Relaxed structures: AgBO2

In AgBO2, every Ag atom was replaced by Na, K or Au. Each began in the structure of AgBO2, and the atoms and the lattice relaxed within its symmetry.

AgBO2 (I-42d), relaxed in SCAN+rVV10 (VASP):
{"group": "I-42d", "cell": {"a": 4.655, "c": 6.743}, "sites": [["Ag", "4a", 0, 0, 0], ["B", "4b", 0, 0, 0.5], ["O", "8d", 0.0904, 0.75, 0.625]]}

NaBO2 (I-42d), relaxed in SCAN+rVV10 (VASP):
{"group": "I-42d", "cell": {"a": 4.597, "c": 6.319}, "sites": [["B", "4b", 0, 0, 0.5], ["Na", "4a", 0, 0, 0], ["O", "8d", 0.1136, 0.75, 0.625]]}

KBO2 (I-42d), relaxed in PBEsol (our DFT code):
{"group": "I-42d", "cell": {"a": 4.85, "c": 6.766}, "sites": [["B", "4b", 0, 0, 0.5], ["K", "4a", 0, 0, 0], ["O", "8d", 0.0488, 0.75, 0.625]]}

KBO2 (I-42d), relaxed in SCAN+rVV10 (VASP):
{"group": "I-42d", "cell": {"a": 4.842, "c": 6.77}, "sites": [["B", "4b", 0, 0, 0.5], ["K", "4a", 0, 0, 0], ["O", "8d", 0.0426, 0.75, 0.625]]}

AuBO2 (I-42d), relaxed in PBEsol (our DFT code):
{"group": "I-42d", "cell": {"a": 4.662, "c": 6.914}, "sites": [["Au", "4a", 0, 0, 0], ["B", "4b", 0, 0, 0.5], ["O", "8d", 0.0832, 0.75, 0.625]]}

AuBO2 (I-42d), relaxed in SCAN+rVV10 (VASP):
{"group": "I-42d", "cell": {"a": 4.666, "c": 6.908}, "sites": [["Au", "4a", 0, 0, 0], ["B", "4b", 0, 0, 0.5], ["O", "8d", 0.0804, 0.75, 0.625]]}

NaBO2 (I-42d), held on the lattice of AgBO2, relaxed in r2SCAN (our DFT code):
{"group": "I-42d", "cell": {"a": 4.671, "c": 6.76}, "sites": [["B", "4b", 0, 0, 0.5], ["Na", "4a", 0, 0, 0], ["O", "8d", 0.1022, 0.75, 0.625]]}

NaBO2 (I-42d), held on the lattice of AgBO2, relaxed in PBEsol (our DFT code):
{"group": "I-42d", "cell": {"a": 4.644, "c": 6.773}, "sites": [["B", "4b", 0, 0, 0.5], ["Na", "4a", 0, 0, 0], ["O", "8d", 0.1038, 0.75, 0.625]]}

NaBO2 (I-42d), held on the lattice of AgBO2, relaxed in SCAN+rVV10 (VASP):
{"group": "I-42d", "cell": {"a": 4.655, "c": 6.743}, "sites": [["B", "4b", 0, 0, 0.5], ["Na", "4a", 0, 0, 0], ["O", "8d", 0.1042, 0.75, 0.625]]}
